Relaxed surfaces of Sc2BiSe (R-3m)

Miller indices refer to the conventional cell with roughly a = 4.0 Å, c = 20.3 Å. A slab's termination, or an adsorbate's site, needn't be the most stable one. Unless it was free, the lattice is the bulk crystal's, which may come from another functional.

A (10-14) slab (5 Bi, 10 Sc and 5 Se atoms), relaxed in r2SCAN:
20
Lattice="4.0279 0 0 0 8.1601 0 0 0 26.5475" pbc="T T F"
Bi 2.014 2.147 7.172
Se 2.014 6.255 7.489
Sc 0 4.276 7.692
Sc 0 0.05 7.786
Sc 2.014 2.002 10.305
Sc 2.014 6.401 10.272
Se 0 0.126 10.421
Bi 0 4.191 10.503
Sc 0 0.19 13.126
Se 2.014 2.092 13.274
Bi 2.014 6.172 13.274
Sc 0 3.994 13.421
Bi 0 8.153 16.045
Se 0 4.057 16.126
Sc 2.014 2.182 16.243
Sc 2.014 5.943 16.276
Sc 0 4.134 18.762
Sc 0 8.067 18.856
Se 2.014 6.088 19.058
Bi 2.014 2.037 19.375
